Relaxed surfaces of Ta5Ga3 (I4/mcm)

Miller indices refer to the conventional cell with roughly a = 10.2 Å, c = 5.1 Å. A slab's termination, or an adsorbate's site, needn't be the most stable one. Unless it was free, the lattice is the bulk crystal's, which may come from another functional.

A (101) slab (18 Ga and 30 Ta atoms), relaxed in r2SCAN:
48
Lattice="7.654 0 0 0.8477 7.6069 0 0 0 27.8856" pbc="T T F"
Ta 1.591 4.451 7.91
Ga 5.916 0.787 7.955
Ga 2.063 1.852 7.971
Ta 6.662 5.748 8.224
Ta 4.51 3.071 8.327
Ga 3.846 5.684 8.436
Ta 1.486 7.153 8.556
Ta 7.313 2.803 9.115
Ta 3.689 0.372 9.586
Ga 8.187 5.037 10.334
Ta 2.701 3.398 10.362
Ta 5.546 4.931 10.436
Ga 1.279 1.184 10.538
Ta 7.322 7.563 10.665
Ga 5.108 2.258 10.972
Ta 2.732 6.238 11.206
Ta 7.498 2.89 12.088
Ga 5.099 6.846 12.358
Ta 2.881 1.54 12.722
Ga 0.431 0.351 12.779
Ta 4.698 4.201 12.801
Ta 7.49 5.693 12.978
Ga 2.025 4.083 13.139
Ta 5.626 1.21 13.634
Ta 2.876 6.397 14.251
Ga 6.477 3.524 14.747
Ta 1.012 1.913 14.908
Ta 3.804 3.405 15.085
Ga 8.07 7.256 15.107
Ta 5.621 6.067 15.164
Ga 3.403 0.761 15.528
Ta 1.003 4.717 15.798
Ta 5.77 1.369 16.679
Ga 3.394 5.349 16.914
Ta 1.18 0.044 17.22
Ga 7.223 6.423 17.348
Ta 2.955 2.676 17.449
Ta 5.8 4.208 17.523
Ga 0.314 2.57 17.552
Ta 4.813 7.235 18.3
Ta 1.189 4.804 18.771
Ta 7.015 0.454 19.33
Ga 4.656 1.923 19.45
Ta 3.991 4.536 19.558
Ta 1.84 1.859 19.662
Ga 6.438 5.755 19.915
Ga 2.585 6.82 19.93
Ta 6.911 3.156 19.976

A (110) slab (24 Ga and 40 Ta atoms), relaxed in r2SCAN:
64
Lattice="5.0946 0 0 0 14.4353 0 0 0 29.3353" pbc="T T F"
Ga 1.274 0 7.478
Ga 3.821 0 7.478
Ga 0 3.758 8.48
Ga 2.547 10.677 8.48
Ta 2.547 2.281 8.563
Ta 0 12.155 8.563
Ta 2.547 5.245 8.687
Ta 0 9.19 8.687
Ta 0 1.203 9.595
Ta 0 6.272 9.642
Ta 2.547 8.164 9.642
Ta 2.547 13.232 9.595
Ga 2.547 1.2 11.018
Ta 1.277 3.631 10.986
Ta 3.817 3.631 10.986
Ta 1.27 10.804 10.986
Ta 3.825 10.804 10.986
Ga 0 13.235 11.018
Ga 2.547 5.995 11.191
Ga 0 8.44 11.191
Ta 0 1.066 12.476
Ta 2.547 13.369 12.476
Ta 0 6.192 12.59
Ta 2.547 8.244 12.59
Ga 0 3.624 13.397
Ga 2.547 10.811 13.397
Ta 2.547 2.162 13.597
Ta 0 12.274 13.597
Ta 2.547 5.067 13.682
Ta 0 9.368 13.682
Ga 1.274 0 14.602
Ga 3.821 0 14.602
Ga 1.274 7.218 14.734
Ga 3.821 7.218 14.734
Ta 0 2.15 15.653
Ta 0 5.056 15.738
Ta 2.547 9.379 15.738
Ta 2.547 12.285 15.653
Ga 2.547 3.594 15.939
Ga 0 10.842 15.939
Ta 2.547 1.026 16.745
Ta 0 13.409 16.745
Ta 2.547 6.152 16.859
Ta 0 8.284 16.859
Ga 0 1.223 18.145
Ga 2.547 13.213 18.145
Ta 1.27 3.586 18.349
Ta 3.825 3.586 18.349
Ga 0 6.018 18.317
Ga 2.547 8.418 18.317
Ta 1.277 10.849 18.349
Ta 3.817 10.849 18.349
Ta 2.547 0.946 19.693
Ta 2.547 6.014 19.74
Ta 0 8.421 19.74
Ta 0 13.489 19.693
Ta 0 1.973 20.648
Ta 2.547 12.463 20.648
Ta 0 4.937 20.773
Ta 2.547 9.498 20.773
Ga 2.547 3.459 20.856
Ga 0 10.976 20.856
Ga 1.274 7.218 21.858
Ga 3.821 7.218 21.858

A (001) slab (30 Ga and 50 Ta atoms), relaxed in r2SCAN:
80
Lattice="10.2073 0 0 0 10.2073 0 0 0 27.6364" pbc="T T F"
Ga 0 0 7.492
Ta 0 5.104 7.484
Ga 3.395 1.727 8.644
Ga 8.479 3.379 8.621
Ga 1.728 6.829 8.621
Ga 6.812 8.48 8.644
Ta 0.747 2.317 8.828
Ta 9.461 7.891 8.828
Ta 7.939 0.744 8.911
Ta 2.698 4.339 8.871
Ta 7.509 5.868 8.871
Ta 2.268 9.463 8.911
Ta 5.871 2.763 8.961
Ta 4.336 7.445 8.961
Ta 5.104 0 9.769
Ga 5.104 5.104 9.77
Ga 0 0 10.025
Ta 0 5.104 9.953
Ta 2.24 0.779 11.274
Ga 6.781 1.656 11.322
Ta 9.422 2.251 11.275
Ta 4.366 2.891 11.276
Ga 1.69 3.41 11.315
Ta 7.313 4.337 11.25
Ta 2.894 5.87 11.25
Ga 8.517 6.797 11.315
Ta 5.842 7.316 11.276
Ta 0.785 7.957 11.275
Ga 3.427 8.551 11.322
Ta 7.967 9.429 11.274
Ta 5.104 0 12.512
Ta 0 5.104 12.546
Ga 5.104 5.104 12.544
Ga 0 0 12.561
Ta 7.919 0.762 13.818
Ga 3.43 1.688 13.818
Ta 0.784 2.269 13.818
Ta 5.875 2.826 13.818
Ga 8.512 3.414 13.818
Ta 2.837 4.332 13.818
Ta 7.37 5.876 13.818
Ga 1.696 6.793 13.818
Ta 4.332 7.381 13.818
Ta 9.424 7.938 13.818
Ga 6.778 8.519 13.818
Ta 2.288 9.445 13.818
Ga 0 0 15.076
Ta 5.104 0 15.124
Ta 0 5.104 15.091
Ga 5.104 5.104 15.092
Ga 6.781 1.656 16.315
Ga 1.69 3.41 16.321
Ga 8.517 6.797 16.321
Ga 3.427 8.551 16.315
Ta 2.24 0.779 16.363
Ta 9.422 2.251 16.361
Ta 4.366 2.891 16.361
Ta 7.313 4.337 16.386
Ta 2.894 5.87 16.386
Ta 5.842 7.316 16.361
Ta 0.785 7.957 16.361
Ta 7.967 9.429 16.363
Ga 0 0 17.611
Ta 0 5.104 17.683
Ta 5.104 0 17.867
Ga 5.104 5.104 17.867
Ta 7.939 0.744 18.725
Ta 5.871 2.763 18.675
Ta 4.336 7.445 18.675
Ta 2.268 9.463 18.725
Ta 0.747 2.317 18.808
Ta 2.698 4.339 18.765
Ta 7.509 5.868 18.765
Ta 9.461 7.891 18.808
Ga 3.395 1.727 18.993
Ga 8.479 3.379 19.015
Ga 1.728 6.829 19.015
Ga 6.812 8.48 18.993
Ga 0 0 20.144
Ta 0 5.104 20.153

A (100) slab (18 Ga and 30 Ta atoms), relaxed in r2SCAN:
48
Lattice="5.0946 0 0 0 10.2073 0 0 0 30.7925" pbc="T T F"
Ta 2.547 0.76 7.744
Ta 0 9.448 7.744
Ga 0 1.844 8.537
Ga 2.547 8.363 8.537
Ta 2.547 2.683 9.633
Ta 0 7.524 9.633
Ga 1.274 5.104 10.053
Ga 3.821 5.104 10.053
Ta 1.274 0 10.272
Ta 3.821 0 10.272
Ta 0 2.884 11.079
Ta 2.547 7.323 11.079
Ga 2.547 1.641 12.041
Ga 0 8.566 12.041
Ta 2.547 4.335 12.47
Ta 0 5.872 12.47
Ta 0 0.806 13.178
Ta 2.547 9.402 13.178
Ga 0 3.449 13.696
Ga 2.547 6.759 13.696
Ta 2.547 2.28 14.63
Ta 0 7.928 14.63
Ga 1.274 0 15.396
Ga 3.821 0 15.396
Ta 1.274 5.104 15.396
Ta 3.821 5.104 15.396
Ta 0 2.28 16.163
Ta 2.547 7.928 16.163
Ga 2.547 3.449 17.097
Ga 0 6.759 17.097
Ta 2.547 0.806 17.615
Ta 0 9.402 17.615
Ta 0 4.335 18.323
Ta 2.547 5.872 18.323
Ga 0 1.641 18.752
Ga 2.547 8.566 18.752
Ta 2.547 2.884 19.714
Ta 0 7.323 19.714
Ta 1.274 0 20.521
Ta 3.821 0 20.521
Ga 1.274 5.104 20.739
Ga 3.821 5.104 20.739
Ta 0 2.683 21.159
Ta 2.547 7.524 21.159
Ga 2.547 1.844 22.255
Ga 0 8.363 22.255
Ta 0 0.76 23.049
Ta 2.547 9.448 23.049

A (211) slab (24 Ga and 40 Ta atoms), relaxed in r2SCAN:
64
Lattice="7.654 0 0 -2.5432 10.1992 0 0 0 28.4721" pbc="T T F"
Ga 3.381 5.239 7.537
Ta 1.068 3.953 7.85
Ga 6.492 2.443 8.064
Ga -1.244 7.613 8.121
Ta 3.846 2.432 8.29
Ta 5.816 5.063 8.751
Ta 1.105 6.563 8.774
Ta 0.347 9.742 9.048
Ta 3.895 7.179 9.445
Ta 5.561 0.37 9.566
Ta 1.026 1.839 9.611
Ga -2.217 9.379 9.666
Ta 2.964 4.175 10.008
Ga 0.257 4.572 10.392
Ta 5.753 2.995 10.788
Ga 1.769 8.49 10.837
Ga 3.396 1.702 10.865
Ta -0.71 7.278 10.906
Ga 4.813 5.651 11.415
Ga 7.209 0.856 11.647
Ta 2.148 5.973 11.698
Ta 4.182 8.446 12.045
Ta -0.581 9.928 12.005
Ta 1.174 2.933 12.343
Ta 4.77 0.424 12.77
Ta 3.93 3.642 13.024
Ta -0.707 5.174 13.006
Ga 6.374 2.541 13.369
Ta 1.284 7.667 13.378
Ga -1.394 7.938 13.682
Ga 2.556 1.641 14.237
Ga 1.707 5.147 14.235
Ta 4.129 6.381 14.19
Ta 0.134 0.408 14.283
Ga 3.114 9.05 14.79
Ga 5.543 4.248 15.103
Ta 0.436 9.321 15.094
Ta 0.333 3.147 15.448
Ta 4.97 1.614 15.466
Ta -0.507 6.365 15.702
Ta 3.089 3.856 16.129
Ta 5.192 8.542 16.428
Ta 2.3 7.06 16.467
Ta 2.115 0.816 16.774
Ga 4.708 5.933 16.825
Ga 7.104 1.138 17.057
Ga 0.867 5.087 17.607
Ga -0.049 8.498 17.635
Ta 2.429 9.71 17.566
Ta 6.164 3.794 17.684
Ga 4.006 2.217 18.081
Ta 1.299 2.614 18.464
Ga 3.937 7.609 18.806
Ta 3.237 4.95 18.861
Ta -1.298 6.419 18.906
Ta -2.175 9.809 19.027
Ta 1.373 7.246 19.424
Ta 3.158 0.225 19.699
Ta 6.101 1.726 19.721
Ta 0.417 4.356 20.182
Ga 5.425 4.346 20.408
Ga 2.964 9.375 20.351
Ta 3.195 2.836 20.623
Ga 0.882 1.55 20.935

A (301) slab (24 Ga and 40 Ta atoms), relaxed in r2SCAN:
64
Lattice="10.2073 0 0 5.1037 9.1894 0 0 0 26.2401" pbc="T T F"
Ga 1.67 2.338 7.623
Ga 5.18 6.016 8
Ta 4.25 1.685 8.219
Ta 10.589 5.631 8.183
Ta 12.859 7.439 8.35
Ta 3.007 4.639 8.383
Ta 9.403 1.623 8.61
Ga 6.796 0.893 8.721
Ga 8.458 4.192 8.889
Ga 5.136 8.236 9.232
Ta 5.775 3.698 9.315
Ta 10.145 7.952 9.479
Ta 7.399 6.684 9.552
Ta 2.285 0.528 9.677
Ta 10.951 3.442 9.959
Ga 11.886 6.154 10.431
Ga 3.407 3.053 10.453
Ta 4.356 5.873 10.714
Ta 5.128 1.02 10.898
Ta 13.058 8.704 10.862
Ga 10.212 1.031 11.028
Ta 7.955 2.516 11.003
Ta 9.402 5.548 11.246
Ga 6.775 5.143 11.665
Ga 8.531 8.297 11.678
Ta 5.869 7.91 12.083
Ta 2.249 1.676 12.406
Ta 5.131 3.146 12.455
Ga 10.171 3.166 12.459
Ta 12.511 4.638 12.521
Ta 10.983 7.66 12.646
Ga 6.799 1.152 13.091
Ga 13.616 7.321 13.149
Ta 9.432 0.813 13.594
Ta 7.903 3.835 13.719
Ta 5.077 5.327 13.785
Ga 10.244 5.307 13.782
Ta 7.958 6.797 13.834
Ta 4.338 0.563 14.158
Ga 1.677 0.176 14.562
Ga 3.432 3.33 14.575
Ta 11.012 2.926 14.994
Ta 12.459 5.957 15.237
Ga 10.203 7.442 15.212
Ta 5.079 7.453 15.342
Ta 12.46 8.959 15.378
Ta 5.851 2.6 15.526
Ga 8.529 2.319 15.809
Ga 6.8 5.42 15.787
Ta 9.464 5.031 16.281
Ta 7.922 7.946 16.563
Ta 2.808 1.789 16.688
Ta 10.27 0.521 16.761
Ta 4.432 4.775 16.926
Ga 5.072 0.237 17.008
Ga 11.957 4.281 17.351
Ga 13.619 7.58 17.519
Ta 11.012 6.851 17.63
Ta 7.556 1.034 17.89
Ta 7.2 3.835 17.857
Ta 5.958 6.788 18.021
Ta 9.826 2.842 18.057
Ga 5.027 2.457 18.241
Ga 8.537 6.135 18.617
